Relaxed surfaces of MgGeO3 (Pbca)

Miller indices refer to the conventional cell with roughly a = 5.3 Å, b = 18.8 Å, c = 8.9 Å. A slab's termination, or an adsorbate's site, needn't be the most stable one. Unless it was free, the lattice is the bulk crystal's, which may come from another functional.

A (021) slab (32 Ge, 32 Mg and 96 O atoms), relaxed in r2SCAN:
160
Lattice="5.3443 0 0 0 25.9912 0 0 0 27.0662" pbc="T T F"
O 2.815 6.154 7.101
O 5.201 19.15 7.101
O 3.744 12.663 7.258
O 4.273 25.659 7.258
O 2.603 3.148 7.724
O 0.07 16.143 7.724
Mg 3.519 7.826 7.819
O 4.311 9.729 7.841
Mg 4.497 20.822 7.819
O 3.705 22.725 7.841
Mg 3.488 1.336 7.855
Mg 4.528 14.332 7.855
Ge 2.571 4.841 8.139
Ge 0.101 17.836 8.139
Ge 3.642 11.287 8.24
Ge 4.375 24.282 8.24
O 5.233 7.324 8.53
O 2.783 20.319 8.53
O 1.798 0.749 8.618
O 0.874 13.745 8.618
O 1.888 10.978 8.743
O 0.784 23.973 8.743
O 0.925 4.656 8.943
Mg 0.632 9.137 8.913
O 1.747 17.652 8.943
Mg 2.04 22.133 8.913
Mg 1.084 2.544 9.014
Mg 1.588 15.54 9.014
O 4.579 1.88 9.448
O 2.382 8.122 9.358
O 3.437 14.876 9.448
O 0.29 21.118 9.358
Ge 5.198 5.939 9.544
Ge 2.818 18.935 9.544
O 3.583 5.129 9.625
Ge 0.975 12.314 9.561
O 4.434 18.125 9.625
Ge 1.697 25.31 9.561
O 4.624 11.696 9.774
O 3.392 24.692 9.774
O 2.105 2.668 10.806
O 0.567 15.663 10.806
Ge 3.815 2.108 10.974
Ge 2.413 8.458 11.04
O 0.828 9.3 10.985
Ge 4.202 15.104 10.974
Ge 0.26 21.454 11.04
O 1.844 22.295 10.985
O 1.721 12.56 11.088
O 0.951 25.556 11.088
O 5.248 6.319 11.22
O 2.769 19.315 11.22
O 3.517 9.761 11.471
O 4.5 22.757 11.471
O 4.757 3.459 11.7
Mg 3.496 11.915 11.715
O 3.26 16.455 11.7
Mg 4.521 24.91 11.715
Mg 3.538 5.395 11.829
Mg 4.479 18.391 11.829
O 3.701 0.788 12.107
O 4.316 13.783 12.107
Ge 1.119 3.192 12.234
O 2.569 7.2 12.217
Ge 1.554 16.188 12.234
O 0.103 20.195 12.217
Ge 5.081 9.606 12.339
Ge 2.936 22.602 12.339
O 1.83 4.676 12.672
O 0.842 17.671 12.672
O 5.101 11.232 12.864
Mg 0.786 12.951 12.864
O 2.915 24.228 12.864
Mg 1.886 25.947 12.864
Mg 0.808 6.43 12.981
Mg 1.864 19.426 12.981
O 1.009 1.845 13.322
O 1.663 14.84 13.322
O 5.212 8.296 13.454
O 2.805 21.291 13.454
O 2.54 12.209 13.612
O 0.132 25.205 13.612
O 4.335 5.665 13.744
O 3.681 18.66 13.744
Mg 4.536 1.079 14.086
Mg 3.48 14.075 14.086
Mg 3.458 7.553 14.202
O 2.429 9.272 14.202
Mg 4.559 20.549 14.202
O 0.243 22.268 14.202
O 3.514 2.834 14.394
O 4.502 15.829 14.394
Ge 2.409 10.898 14.727
Ge 0.263 23.894 14.727
O 2.775 0.309 14.849
Ge 4.226 4.317 14.832
O 5.241 13.305 14.849
Ge 3.791 17.313 14.832
O 1.643 6.721 14.959
O 1.029 19.717 14.959
Mg 1.807 2.114 15.237
Mg 0.866 15.11 15.237
O 0.588 4.05 15.366
Mg 0.824 8.59 15.351
O 2.084 17.046 15.366
Mg 1.849 21.586 15.351
O 0.844 10.744 15.595
O 1.828 23.739 15.595
O 0.097 1.19 15.846
O 2.576 14.186 15.846
O 4.393 7.945 15.978
Ge 5.085 12.046 16.026
O 3.623 20.94 15.978
Ge 2.932 25.042 16.026
Ge 1.529 5.401 16.092
O 3.5 11.205 16.082
Ge 1.143 18.397 16.092
O 4.516 24.201 16.082
O 3.24 4.841 16.26
O 4.777 17.837 16.26
O 1.952 8.808 17.292
O 0.72 21.804 17.292
O 1.761 2.38 17.441
O 0.911 15.376 17.441
Ge 0.146 1.57 17.522
Ge 3.648 8.191 17.505
Ge 2.526 14.566 17.522
Ge 4.369 21.186 17.505
O 0.765 5.629 17.618
O 1.907 18.625 17.618
O 5.054 12.383 17.709
O 2.963 25.378 17.709
O 4.419 2.853 18.123
Mg 4.26 4.965 18.053
O 3.597 15.849 18.123
Mg 3.757 17.961 18.053
Mg 3.305 11.367 18.154
Mg 4.712 24.363 18.154
O 4.56 9.527 18.323
O 3.456 22.523 18.323
O 3.546 6.76 18.448
O 4.47 19.756 18.448
O 0.111 0.186 18.537
O 2.561 13.181 18.537
Ge 0.97 9.218 18.826
Ge 1.702 22.214 18.826
Ge 2.773 2.668 18.927
Ge 5.243 15.664 18.927
Mg 1.856 6.173 19.211
O 1.639 10.776 19.225
Mg 0.847 12.678 19.247
Mg 0.816 19.169 19.211
O 1.033 23.771 19.225
Mg 1.825 25.674 19.247
O 2.742 4.362 19.342
O 5.275 17.357 19.342
O 1.072 7.841 19.808
O 1.6 20.837 19.808
O 2.529 1.355 19.965
O 0.143 14.351 19.965

A (001) slab (32 Ge, 32 Mg and 96 O atoms), relaxed in r2SCAN:
160
Lattice="5.3443 0 0 0 18.8493 0 0 0 32.4784" pbc="T T F"
O 0.372 5.952 7.103
O 2.3 15.377 7.103
O 3.384 8.268 7.393
O 4.633 17.693 7.393
Mg 1.809 7.186 7.601
Mg 0.863 16.611 7.601
Ge 0.341 5.074 8.561
Ge 2.332 14.498 8.561
O 0.324 3.351 8.693
Ge 4.279 8.955 8.654
O 2.348 12.775 8.693
Ge 3.738 18.38 8.654
O 3.571 1.247 8.796
O 0.69 8.419 8.844
O 4.446 10.672 8.796
O 1.982 17.843 8.844
Mg 1.929 2.285 8.971
Mg 0.743 11.709 8.971
O 1.951 5.764 9.116
O 0.721 15.188 9.116
O 4.615 5.737 9.851
O 3.401 15.162 9.851
O 3.383 8.378 10.162
O 4.633 17.803 10.162
O 0.98 1.194 10.349
Mg 4.588 2.324 10.294
O 2.86 3.4 10.334
Ge 1.66 8.871 10.317
O 1.693 10.619 10.349
Mg 3.428 11.749 10.294
O 5.157 12.825 10.334
Ge 1.012 18.296 10.317
Ge 3.015 5.13 10.362
Ge 5.002 14.555 10.362
O 0.213 3.499 11.636
Mg 4.538 7.149 11.65
O 0.939 8.094 11.648
O 2.459 12.924 11.636
Mg 3.479 16.574 11.65
O 1.733 17.519 11.648
O 3.597 1.331 11.874
Mg 1.85 2.299 11.928
O 2.933 5.91 11.88
O 4.419 10.756 11.874
Mg 0.822 11.724 11.928
O 5.083 15.335 11.88
Ge 0.234 4.32 13.137
Ge 2.438 13.744 13.137
Ge 4.317 0.532 13.197
O 0.141 6.048 13.187
Mg 1.904 7.09 13.159
O 3.674 8.213 13.212
Ge 3.7 9.956 13.197
O 2.531 15.473 13.187
Mg 0.768 16.514 13.159
O 4.343 17.637 13.212
O 0.697 1.047 13.368
O 1.975 10.472 13.368
O 1.83 3.645 13.632
O 0.842 13.07 13.632
O 4.503 3.642 14.37
O 3.514 13.067 14.37
O 3.364 1.051 14.649
O 4.652 10.476 14.649
Ge 1.645 0.519 14.814
O 2.799 6.049 14.804
Mg 4.562 7.099 14.828
O 0.995 8.202 14.786
Ge 1.027 9.944 14.814
O 5.217 15.474 14.804
Mg 3.455 16.523 14.828
O 1.677 17.627 14.786
Ge 2.912 4.322 14.856
Ge 5.105 13.746 14.856
O 0.921 1.313 16.141
Mg 4.515 2.304 16.143
O 0.2 5.895 16.106
O 1.751 10.737 16.141
Mg 3.501 11.729 16.143
O 2.472 15.32 16.106
Mg 1.843 7.12 16.335
O 3.593 8.112 16.337
Mg 0.829 16.545 16.335
O 4.423 17.537 16.337
O 2.872 3.53 16.372
O 5.144 12.954 16.372
Ge 0.24 5.103 17.623
Ge 2.432 14.528 17.623
O 3.667 1.223 17.692
Mg 1.89 2.326 17.651
O 0.127 3.375 17.674
Ge 4.317 8.906 17.664
O 4.349 10.647 17.692
Mg 0.783 11.751 17.651
O 2.545 12.8 17.674
Ge 3.7 18.33 17.664
O 0.692 8.374 17.83
O 1.98 17.798 17.83
O 1.83 5.782 18.109
O 0.842 15.207 18.109
O 4.503 5.78 18.847
O 3.514 15.204 18.847
O 3.37 8.377 19.111
O 4.647 17.802 19.111
O 1.001 1.212 19.266
Mg 4.577 2.335 19.319
O 2.813 3.376 19.292
Ge 2.906 5.105 19.341
Ge 1.645 8.893 19.281
O 1.671 10.636 19.266
Mg 3.44 11.76 19.319
O 5.204 12.801 19.292
Ge 5.11 14.529 19.341
Ge 1.028 18.318 19.281
O 0.261 3.514 20.598
Mg 4.523 7.126 20.551
O 0.925 8.093 20.605
O 2.411 12.939 20.598
Mg 3.494 16.55 20.551
O 1.747 17.518 20.605
O 3.611 1.33 20.83
Mg 1.865 2.275 20.828
O 2.885 5.925 20.842
O 4.405 10.755 20.83
Mg 0.807 11.7 20.828
O 5.131 15.35 20.842
Ge 0.342 4.294 22.116
O 0.188 6.024 22.144
O 3.652 8.23 22.129
Ge 2.33 13.719 22.116
O 2.484 15.449 22.144
O 4.365 17.655 22.129
Ge 4.332 0.553 22.162
Mg 1.916 7.1 22.185
Ge 3.684 9.978 22.162
Mg 0.756 16.525 22.185
O 0.711 1.046 22.316
O 1.961 10.471 22.316
O 1.943 3.687 22.628
O 0.729 13.112 22.628
O 4.623 3.661 23.362
O 3.393 13.086 23.362
Mg 4.601 7.14 23.508
Mg 3.415 16.565 23.508
O 3.362 1.006 23.634
O 4.655 10.431 23.634
O 0.898 8.178 23.682
O 1.774 17.602 23.682
Ge 1.606 0.469 23.825
O 2.996 6.074 23.786
Ge 1.066 9.894 23.825
O 5.021 15.499 23.786
Ge 3.013 4.351 23.918
Ge 5.004 13.776 23.918
Mg 4.481 2.238 24.877
Mg 3.535 11.663 24.877
O 0.712 1.156 25.085
O 1.961 10.581 25.085
O 3.045 3.473 25.376
O 4.972 12.897 25.376

A (011) slab (32 Ge, 32 Mg and 96 O atoms), relaxed in r2SCAN with the first 104 atoms held:
160
Lattice="5.3443 0 0 0 20.8652 0 0 0 33.2079" pbc="T T F"
Mg 3.518 14.903 11.438
Ge 2.89 1.392 11.48
O 0.686 18.659 11.531
Mg 1.826 4.558 11.621
Ge 4.308 18.116 11.612
O 5.24 10.951 11.845
O 0.179 3.353 11.935
Ge 4.308 6.737 12.061
O 5.165 13.898 12.173
Mg 3.477 10.011 12.318
O 0.686 6.331 12.431
O 4.361 16.55 12.375
O 3.358 19.212 12.694
O 1.689 8.993 12.75
Mg 0.805 15.531 12.806
O 2.493 11.644 12.952
Ge 1.636 18.805 13.063
O 2.852 1.324 13.19
O 2.568 14.591 13.28
Mg 4.498 0.119 13.503
Ge 1.636 7.426 13.513
Ge 0.218 3.285 13.645
O 3.358 6.883 13.594
Mg 0.846 10.639 13.687
O 1.81 4.108 13.788
O 1.689 17.224 13.795
O 0.906 20.087 13.923
Ge 2.454 13.011 13.98
O 4.438 9.746 14.117
Mg 3.477 16.245 14.311
O 0.105 1.744 14.426
O 4.482 4.426 14.458
O 0.862 12.602 14.708
O 5.24 15.284 14.74
Mg 1.868 0.783 14.855
O 0.906 7.282 15.049
Ge 2.89 4.017 15.186
O 4.438 17.806 15.243
O 3.534 12.921 15.378
O 3.656 20.669 15.371
Mg 4.498 6.389 15.479
Ge 5.127 13.743 15.521
O 1.986 10.145 15.572
Ge 3.708 9.602 15.654
Mg 0.846 16.909 15.663
O 2.777 2.437 15.886
O 2.493 15.704 15.977
Ge 3.708 19.088 16.103
O 2.852 5.384 16.214
Mg 4.54 1.497 16.36
O 3.656 8.036 16.416
O 1.986 18.682 16.472
O 4.659 10.698 16.736
O 0.983 0.479 16.792
Mg 1.868 7.017 16.848
O 0.179 3.13 16.993
Ge 1.036 10.291 17.105
O 5.165 13.675 17.231
O 0.105 6.077 17.322
Mg 3.518 12.47 17.545
O 4.659 19.234 17.636
Ge 1.036 19.777 17.554
Mg 1.826 2.125 17.729
Ge 2.454 15.637 17.687
O 0.983 8.71 17.837
O 0.862 16.459 17.83
Ge 0.218 4.497 18.022
O 1.766 11.573 17.965
O 3.579 1.232 18.159
Mg 4.54 7.731 18.353
O 2.568 14.095 18.468
O 3.534 16.777 18.5
O 1.81 4.088 18.749
O 2.777 6.77 18.781
Mg 0.805 13.134 18.896
O 1.766 19.633 19.091
Ge 5.127 16.368 19.227
O 3.579 9.292 19.285
O 4.482 4.407 19.42
O 4.361 12.155 19.413
Mg 3.518 18.74 19.521
O 0.686 1.631 19.614
Ge 2.89 5.229 19.563
Ge 4.308 1.088 19.695
Mg 1.826 8.395 19.705
O 5.24 14.788 19.928
O 0.179 7.19 20.018
Ge 4.308 10.574 20.145
O 5.165 17.735 20.256
Mg 3.477 13.848 20.402
O 0.686 10.168 20.514
O 4.361 20.387 20.458
O 3.358 2.183 20.777
O 1.689 12.83 20.833
Mg 0.805 19.368 20.89
O 2.493 15.481 21.035
Ge 1.636 1.777 21.147
O 2.852 5.161 21.273
O 2.568 18.428 21.363
Mg 4.498 3.956 21.586
Ge 1.636 11.263 21.596
Ge 0.218 7.122 21.728
O 3.358 10.72 21.677
Mg 0.846 14.476 21.77
O 4.698 14.137 7.16
O 3.838 17.016 7.382
O 2.359 11.91 7.825
Mg 0.996 13.349 7.751
Ge 3.874 15.407 7.935
O 2.116 14.955 8.387
Mg 4.665 18.385 8.413
O 0.178 20.185 8.845
O 1.03 17.616 8.919
O 5.25 2.345 9.209
Ge 2.406 11.727 9.51
Ge 1.123 15.993 9.489
O 4.748 15.432 9.6
O 0.802 12.575 9.739
Ge 0.182 0.77 9.794
Mg 1.724 19.185 9.834
O 3.564 18.439 10.097
Mg 4.415 3.638 10.37
O 2.41 10.207 10.364
O 3.469 12.845 10.441
O 1.807 0.34 10.542
O 2.7 2.983 10.832
Mg 0.765 9.4 11.018
O 3.592 5.473 11.114
Ge 5.085 12.552 11.123
O 1.814 15.818 11.055
O 4.494 0.611 11.29
O 4.466 8.32 11.391
O 1.794 0.194 21.817
O 1.821 7.903 21.917
O 0.92 3.042 22.094
Ge 2.413 16.827 22.085
O 4.487 13.561 22.153
Mg 3.437 19.979 22.189
O 0.028 5.531 22.376
O 4.479 8.174 22.666
Mg 1.743 4.876 22.838
O 0.797 16.534 22.766
O 5.082 19.173 22.844
O 0.892 10.94 23.11
Ge 2.854 7.744 23.414
Mg 4.396 10.195 23.374
O 3.474 16.804 23.469
O 2.076 13.947 23.608
Ge 3.795 13.386 23.719
Ge 5.078 17.653 23.698
O 2.578 6.169 23.999
O 3.703 11.763 24.289
O 2.85 9.195 24.363
Mg 1.992 10.995 24.795
O 4.789 14.425 24.821
Ge 1.202 13.972 25.273
O 5.031 17.469 25.383
Mg 3.669 16.03 25.457
O 1.166 12.364 25.826
O 2.026 15.242 26.048
